Relaxed point defects in Nb2Te3 (C2/m)

Each is one defect in a periodic cell, named by the atoms that it adds and removes. Nearby atoms may have rearranged, and its site needn't be the most stable one. Unless it was free, the lattice is the bulk crystal's, which may come from another functional.

One interstitial F atom (FNb28Te42, net moment 0.3 μB), relaxed in r2SCAN with the lattice free:
71
Lattice="-5.556 0 8.8681 -11.1318 0.0004 -10.0172 13.8996 -12.7402 -8.2938" pbc="T T T"
Te 2.043 -10.89 -13.34
Nb 4.71 -10.859 -12.576
Te -4.084 -7.349 -11.066
Nb -6.285 -5.5 -10.865
Te -0.045 -9.066 -10.719
Te 4.407 -8.998 -10.446
Te 8.234 -10.888 -10.25
Nb 2.159 -10.608 -10.315
Nb -7.561 -3.76 -8.654
Te -9.775 -1.824 -8.427
Te -5.61 -9.131 -8.267
Te -5.519 -5.559 -8.193
Nb 0.783 -8.986 -8.08
Nb 0.696 -5.45 -8.123
Te -1.431 -10.922 -7.853
Te -1.547 -7.289 -7.937
Te 2.829 -10.851 -7.625
Nb 8.979 -10.92 -7.578
Te 2.825 -7.187 -7.619
Te 6.756 -9.086 -7.375
Nb -10.171 -3.683 -6.324
Nb -10.144 -0.003 -6.276
Nb -1.893 -5.491 -5.794
Nb -1.827 -9.063 -5.75
Te -7.57 -7.377 -5.646
Te -7.504 -3.714 -5.59
Te -7.496 -0.003 -5.497
Nb 6.416 -10.895 -5.237
Nb 6.451 -7.255 -5.22
Te 0.774 -5.369 -5.072
Te 0.839 -9.031 -5.016
Te -11.857 -1.856 -5.046
Te 9.088 -10.948 -4.608
Te -3.569 -7.285 -4.485
Te -3.616 -3.672 -4.52
Nb -9.227 -5.553 -4.357
Nb -9.19 -1.887 -4.283
Te 4.727 -9.074 -3.945
Te 4.775 -5.46 -3.91
Nb -0.883 -7.193 -3.783
Nb -0.955 -3.524 -3.782
Nb 7.389 -9.222 -3.207
Te -13.511 -0.003 -2.293
Te -9.492 -3.747 -2.153
Te -9.634 -0.003 -2.19
Nb -11.74 -2.137 -2.021
Te -5.666 -1.858 -1.957
Te -5.67 -5.532 -1.91
Te -1.296 -5.397 -1.624
Te -1.428 -1.857 -1.577
Nb -3.623 -3.738 -1.475
Nb -3.645 -0.003 -1.5
Nb -3.497 -7.245 -1.422
Te 2.674 -7.214 -1.335
Te 2.743 -3.68 -1.277
Te 6.916 -10.889 -1.003
Nb 4.72 -9.008 -0.9
Nb -13.098 -0.003 0.366
Te -11.07 -1.894 0.669
Nb -4.921 -1.826 0.715
Te -7.144 -3.66 0.919
Te -7.146 -0.003 0.909
Te -2.822 -3.615 1.176
Te -2.857 -0.003 1.151
Nb 3.484 -7.296 1.319
Te 1.241 -5.457 1.506
Nb -7.484 -1.851 3.057
Te -4.812 -1.798 3.686
Te -9.18 -0.003 4.34
Nb -6.474 -0.003 5.18
F -4.851 -0.003 6.31
